Relaxed crystal structures

SiSe (R-3m), relaxed in r2SCAN+rVV10:
{"group": "R-3m", "cell": {"a": 3.581, "c": 22.697}, "sites": [["Si", "6c", 0, 0, 0.2025], ["Se", "6c", 0, 0, 0.4059]]}

SiSe (Cmcm), relaxed in r2SCAN+rVV10:
{"group": "Cmcm", "cell": {"a": 3.506, "b": 14.109, "c": 3.97}, "sites": [["Si", "4c", 0, 0.0457, 0.25], ["Se", "4c", 0, 0.6513, 0.25]]}

SiSe (C2/m), relaxed in r2SCAN+rVV10:
{"group": "C2/m", "cell": {"a": 7.703, "b": 7.603, "c": 68.365, "beta": 90.88}, "sites": [["Si", "8j", 0.1263, 0.2449, 0.0099], ["Si", "4i", 0.1308, 0, 0.0311], ["Si", "4i", 0.6269, 0, 0.0288], ["Si", "4i", 0.3937, 0, 0.0499], ["Si", "4i", 0.8696, 0, 0.0496], ["Si", "8j", 0.3841, 0.2507, 0.0701], ["Si", "8j", 0.1367, 0.1599, 0.0878], ["Si", "4i", 0.1426, 0, 0.1373], ["Si", "4i", 0.1459, 0, 0.1802], ["Si", "4i", 0.1386, 0, 0.2229], ["Si", "4i", 0.1205, 0, 0.2655], ["Si", "4i", 0.1009, 0, 0.3081], ["Si", "4i", 0.0786, 0, 0.3508], ["Si", "4i", 0.0566, 0, 0.3934], ["Si", "4i", 0.0338, 0, 0.436], ["Si", "4i", 0.0115, 0, 0.4787], ["Se", "8j", 0.1416, 0.255, 0.1195], ["Se", "4i", 0.371, 0, 0.159], ["Se", "4i", 0.9175, 0, 0.1586], ["Se", "8j", 0.147, 0.2303, 0.2015], ["Se", "4i", 0.3565, 0, 0.2458], ["Se", "4i", 0.9026, 0, 0.2426], ["Se", "8j", 0.1116, 0.2302, 0.2868], ["Se", "4i", 0.3165, 0, 0.3313], ["Se", "4i", 0.863, 0, 0.3276], ["Se", "8j", 0.0678, 0.2302, 0.3721], ["Se", "4i", 0.2719, 0, 0.4167], ["Se", "4i", 0.8185, 0, 0.4128], ["Se", "8j", 0.0227, 0.2301, 0.4574], ["Se", "4i", 0.2267, 0, 0.5019]]}

SiSe (P-4m2), relaxed in r2SCAN+rVV10:
{"group": "P-4m2", "cell": {"a": 3.645, "c": 141.592}, "sites": [["Si", "1a", 0, 0, 0], ["Si", "2g", 0, 0.5, 0.01], ["Si", "2f", 0.5, 0.5, 0.0199], ["Si", "2g", 0, 0.5, 0.9701], ["Si", "2e", 0, 0, 0.0399], ["Si", "2g", 0, 0.5, 0.0498], ["Si", "2f", 0.5, 0.5, 0.0598], ["Si", "2g", 0, 0.5, 0.9302], ["Si", "2e", 0, 0, 0.0797], ["Si", "2g", 0, 0.5, 0.0897], ["Si", "2f", 0.5, 0.5, 0.0996], ["Si", "2e", 0, 0, 0.1396], ["Si", "2f", 0.5, 0.5, 0.1796], ["Si", "2e", 0, 0, 0.2197], ["Si", "2f", 0.5, 0.5, 0.2597], ["Si", "2e", 0, 0, 0.2998], ["Si", "2f", 0.5, 0.5, 0.3398], ["Si", "2e", 0, 0, 0.3799], ["Si", "2f", 0.5, 0.5, 0.4199], ["Si", "2e", 0, 0, 0.46], ["Si", "1c", 0.5, 0.5, 0.5], ["Se", "2g", 0, 0.5, 0.8902], ["Se", "2g", 0, 0.5, 0.8503], ["Se", "2g", 0, 0.5, 0.8102], ["Se", "2g", 0, 0.5, 0.7702], ["Se", "2g", 0, 0.5, 0.7301], ["Se", "2g", 0, 0.5, 0.6901], ["Se", "2g", 0, 0.5, 0.65], ["Se", "2g", 0, 0.5, 0.61], ["Se", "2g", 0, 0.5, 0.57], ["Se", "2g", 0, 0.5, 0.5299], ["Se", "2g", 0, 0.5, 0.1294], ["Se", "2g", 0, 0.5, 0.1695], ["Se", "2g", 0, 0.5, 0.2095], ["Se", "2g", 0, 0.5, 0.2496], ["Se", "2g", 0, 0.5, 0.2896], ["Se", "2g", 0, 0.5, 0.3297], ["Se", "2g", 0, 0.5, 0.3697], ["Se", "2g", 0, 0.5, 0.4098], ["Se", "2g", 0, 0.5, 0.4498], ["Se", "2g", 0, 0.5, 0.4899]]}

SiSe (P2221), relaxed in r2SCAN+rVV10:
{"group": "P222_1", "cell": {"a": 5.461, "b": 54.029, "c": 5.488}, "sites": [["Si", "2a", 0.7598, 0, 0], ["Si", "2c", 0, 0.0265, 0.25], ["Si", "2d", 0.5, 0.9766, 0.25], ["Si", "4e", 0.2646, 0.05, -0.0102], ["Si", "2c", 0, 0.925, 0.25], ["Si", "2d", 0.5, 0.0757, 0.25], ["Si", "4e", 0.1556, 0.0976, 0.4091], ["Si", "2c", 0, 0.16, 0.25], ["Si", "2d", 0.5, 0.2058, 0.25], ["Si", "2d", 0.5, 0.7489, 0.25], ["Si", "2c", 0, 0.7036, 0.25], ["Si", "2c", 0, 0.3416, 0.25], ["Si", "2d", 0.5, 0.3869, 0.25], ["Si", "2d", 0.5, 0.5679, 0.25], ["Si", "2c", 0, 0.5226, 0.25], ["Se", "4e", 0.2453, 0.1377, 0.5062], ["Se", "4e", 0.2442, 0.1837, 0.0006], ["Se", "4e", 0.2514, 0.2285, 0.4996], ["Se", "4e", 0.2498, 0.2737, -0.0019], ["Se", "4e", 0.2491, 0.319, 0.5], ["Se", "4e", 0.25, 0.3643, 0.0018], ["Se", "4e", 0.2509, 0.4095, 0.5], ["Se", "4e", 0.25, 0.4548, -0.0018], ["Se", "2b", 0.7509, 0.5, 0]]}

SiSe (C2), relaxed in r2SCAN+rVV10:
{"group": "C2", "cell": {"a": 10.563, "b": 10.886, "c": 13.248, "beta": 101.41}, "sites": [["Si", "4c", 0.9046, 0.1328, 0.0977], ["Si", "4c", 0.8924, 0.6148, 0.0935], ["Si", "4c", 0.1978, 0.125, 0.286], ["Si", "4c", 0.9463, 0.3743, 0.2885], ["Si", "4c", 0.1034, 0.2532, 0.3929], ["Si", "4c", 0.8439, 0.4968, 0.3935], ["Si", "2b", 0, 0.1225, 0.5], ["Si", "2b", 0, 0.6272, 0.5], ["Si", "4c", 0.2624, 0.375, 0.4999], ["Se", "2a", 0, 0.2617, 0], ["Se", "2a", 0, 0.7427, 0], ["Se", "4c", 0.2597, 0.4954, 0.0082], ["Se", "4c", 0.0433, -0.0028, 0.195], ["Se", "4c", 0.0505, 0.496, 0.1892], ["Se", "4c", 0.3069, 0.2516, 0.1928], ["Se", "4c", 0.7914, 0.2525, 0.1912], ["Se", "4c", 0.3497, 0.5025, 0.3929], ["Se", "4c", 0.0976, 0.7468, 0.3931]]}

SiSe (P-1), relaxed in r2SCAN+rVV10:
{"group": "P-1", "cell": {"a": 7.608, "b": 7.771, "c": 32.109, "alpha": 89.93, "beta": 86.61, "gamma": 88.91}, "sites": [["Si", "2i", 0.8688, 0.0014, 0.0211], ["Si", "2i", 0.8693, 0.4992, 0.0212], ["Si", "2i", 0.3706, -0.0015, 0.0217], ["Si", "2i", 0.3701, 0.501, 0.0216], ["Si", "2i", 0.8554, 0.2501, 0.0637], ["Si", "2i", 0.8509, 0.7504, 0.0623], ["Si", "2i", 0.3668, 0.2498, 0.0626], ["Si", "2i", 0.3642, 0.7497, 0.0641], ["Si", "2i", 0.1044, 0.2495, 0.1066], ["Si", "2i", 0.0918, 0.7506, 0.1064], ["Si", "2i", 0.0874, -0.0001, 0.1488], ["Si", "2i", 0.0874, 0.5002, 0.1482], ["Si", "2i", 0.8325, 0.2532, 0.225], ["Si", "2i", 0.3047, 0.7466, 0.2249], ["Si", "2i", 0.0493, -0.0001, 0.3024], ["Si", "2i", 0.5496, 0.4999, 0.3009], ["Si", "2i", 0.7792, 0.7502, 0.3782], ["Si", "2i", 0.2815, 0.2496, 0.3782], ["Si", "2i", 0.0112, 0.4999, 0.4551], ["Si", "2i", 0.5112, -0.0001, 0.4552], ["Se", "2i", 0.5978, 0.2504, 0.1063], ["Se", "2i", 0.6003, 0.7491, 0.1067], ["Se", "2i", 0.818, 0.0084, 0.1857], ["Se", "2i", 0.8268, 0.5045, 0.1879], ["Se", "2i", 0.3386, -0.0085, 0.1856], ["Se", "2i", 0.3287, 0.4956, 0.1878], ["Se", "2i", 0.0673, 0.2515, 0.2657], ["Se", "2i", 0.0497, 0.7483, 0.2657], ["Se", "2i", 0.5671, 0.2497, 0.2628], ["Se", "2i", 0.5512, 0.7501, 0.2628], ["Se", "2i", 0.7857, 0.0001, 0.3406], ["Se", "2i", 0.7912, 0.5015, 0.3399], ["Se", "2i", 0.2938, -0.0004, 0.3406], ["Se", "2i", 0.2886, 0.4982, 0.3398], ["Se", "2i", 0.0182, 0.2516, 0.4165], ["Se", "2i", 0.0235, 0.7482, 0.4165], ["Se", "2i", 0.5237, 0.2494, 0.4171], ["Se", "2i", 0.5177, 0.7504, 0.4171], ["Se", "2i", 0.2322, 0.5096, 0.5], ["Se", "2i", 0.7326, 0.0097, 0.5]]}

SiSe (C2), relaxed in r2SCAN+rVV10:
{"group": "C2", "cell": {"a": 12.163, "b": 15.95, "c": 8.287, "beta": 134.95}, "sites": [["Si", "4c", 0.2045, 0, 0.828], ["Si", "4c", 0.3114, 0.1642, 0.2182], ["Si", "2a", 0, 0.6515, 0], ["Si", "4c", 0.7959, 0.3296, 0.2136], ["Si", "4c", 0.3974, 0.3282, 0.5937], ["Si", "4c", 0.4033, 0.243, 0.0981], ["Si", "2b", 0, 0.9202, 0.5], ["Se", "4c", 0.1039, 0.083, 0.9241], ["Se", "4c", 0.2953, 0.0706, 0.6995], ["Se", "2b", 0, 0.5739, 0.5], ["Se", "2b", 0, 0.2447, 0.5], ["Se", "4c", 0.1986, 0.2426, 0.3005], ["Se", "4c", 0.8969, 0.4118, 0.116], ["Se", "4c", 0.2961, 0.4157, 0.6812]]}

SiSe (P-1), relaxed in r2SCAN+rVV10:
{"group": "P-1", "cell": {"a": 5.233, "b": 10.761, "c": 35.382, "alpha": 87.05, "beta": 92.07, "gamma": 87.92}, "sites": [["Si", "2i", 0.1302, 0.0592, 0.0192], ["Si", "2i", 0.6305, 0.3093, 0.0193], ["Si", "2i", 0.1298, 0.5591, 0.0193], ["Si", "2i", 0.6292, 0.809, 0.0192], ["Si", "2i", 0.3901, 0.9272, 0.0591], ["Si", "2i", 0.8912, 0.1772, 0.0592], ["Si", "2i", 0.3903, 0.4273, 0.0593], ["Si", "2i", 0.8894, 0.6773, 0.0591], ["Si", "2i", 0.6501, 0.0457, 0.0971], ["Si", "2i", 0.151, 0.2952, 0.0974], ["Si", "2i", 0.6493, 0.546, 0.0974], ["Si", "2i", 0.1496, 0.7956, 0.0971], ["Si", "2i", 0.1874, 0.0088, 0.2567], ["Si", "2i", 0.1945, 0.277, 0.2588], ["Si", "2i", 0.6921, 0.5082, 0.259], ["Si", "2i", 0.6917, 0.777, 0.2566], ["Si", "2i", 0.7247, 0.2465, 0.4188], ["Si", "2i", 0.7358, 0.5154, 0.4198], ["Si", "2i", 0.2316, 0.7464, 0.4202], ["Si", "2i", 0.2291, 0.0154, 0.4184], ["Se", "2i", 0.4113, 0.1627, 0.1379], ["Se", "2i", 0.9105, 0.4135, 0.1379], ["Se", "2i", 0.4095, 0.6644, 0.1379], ["Se", "2i", 0.9102, 0.9135, 0.1378], ["Se", "2i", 0.4206, 0.1284, 0.2959], ["Se", "2i", 0.9626, 0.1574, 0.2195], ["Se", "2i", 0.4826, 0.6433, 0.2961], ["Se", "2i", 0.9006, 0.6418, 0.2195], ["Se", "2i", 0.4342, 0.3993, 0.2198], ["Se", "2i", 0.4279, 0.8996, 0.216], ["Se", "2i", 0.9546, 0.3852, 0.2996], ["Se", "2i", 0.9491, 0.8858, 0.2958], ["Se", "2i", 0.9595, 0.3674, 0.4574], ["Se", "2i", 0.5007, 0.3945, 0.3812], ["Se", "2i", 0.0216, 0.8802, 0.4576], ["Se", "2i", 0.4389, 0.8816, 0.381], ["Se", "2i", 0.9751, 0.638, 0.3807], ["Se", "2i", 0.9643, 0.1378, 0.378], ["Se", "2i", 0.4963, 0.624, 0.4605], ["Se", "2i", 0.4856, 0.1238, 0.4579]]}

SiSe (P1), relaxed in r2SCAN+rVV10:
{"group": "P1", "cell": {"a": 6.101, "b": 6.394, "c": 6.534, "alpha": 97.71, "beta": 101.82, "gamma": 103.27}, "sites": [["Si", "1a", 0, 0, 0], ["Si", "1a", 0.7305, 0.7275, 0.7348], ["Si", "1a", 0.3649, 0.043, 0.8925], ["Si", "1a", 0.7846, 0.2707, -0.011], ["Si", "1a", -0.0235, 0.8483, 0.3127], ["Se", "1a", 0.0508, 0.5091, 0.2744], ["Se", "1a", 0.2607, 0.1184, 0.5517], ["Se", "1a", 0.8128, 0.3971, 0.681], ["Se", "1a", 0.6293, 0.8074, 0.4014], ["Se", "1a", 0.3982, 0.6855, 0.8548]]}

SiSe (F222), relaxed in r2SCAN+rVV10:
{"group": "F222", "cell": {"a": 5.251, "b": 16.397, "c": 83.348}, "sites": [["Si", "4a", 0, 0, 0], ["Si", "8f", 0, 0.3333, 0], ["Si", "16k", 0.2501, 0.0833, 0.0165], ["Si", "8h", 0.25, 0.25, 0.5165], ["Si", "8g", 0, 0, 0.533], ["Si", "16k", 0.0006, 0.1667, 0.033], ["Si", "8h", 0.25, 0.25, 0.0493], ["Si", "16k", 0.75, 0.0836, 0.0492], ["Si", "8h", 0.25, 0.25, 0.1159], ["Si", "16k", 0.2501, 0.4256, 0.1158], ["Si", "8h", 0.25, 0.25, 0.6829], ["Si", "16k", 0.75, 0.4253, 0.1829], ["Si", "4c", 0.25, 0.25, 0.25], ["Si", "8i", 0.25, 0.4253, 0.25], ["Se", "8g", 0, 0, 0.066], ["Se", "16k", 0, 0.3337, 0.0661], ["Se", "16k", 0.0272, 0.3382, 0.1317], ["Se", "16k", 0.4761, 0.3377, 0.1001], ["Se", "8g", 0, 0, 0.1329], ["Se", "8g", 0, 0, 0.5986], ["Se", "16k", 0.9733, 0.3379, 0.1988], ["Se", "16k", 0.5268, 0.3379, 0.167], ["Se", "8g", 0, 0, 0.2], ["Se", "8g", 0, 0, 0.6658], ["Se", "16k", 0.4733, 0.3379, 0.2341], ["Se", "8g", 0, 0, 0.7329]]}

SiSe (P42/ncm), relaxed in r2SCAN+rVV10:
{"group": "P4_2/ncm", "origin": 2, "cell": {"a": 9.957, "c": 8.589}, "sites": [["Si", "8i", 0.083, 0.083, 0.0167], ["Si", "8i", 0.1645, 0.1645, 0.7758], ["Se", "16j", 0.0211, 0.749, 0.8489]]}
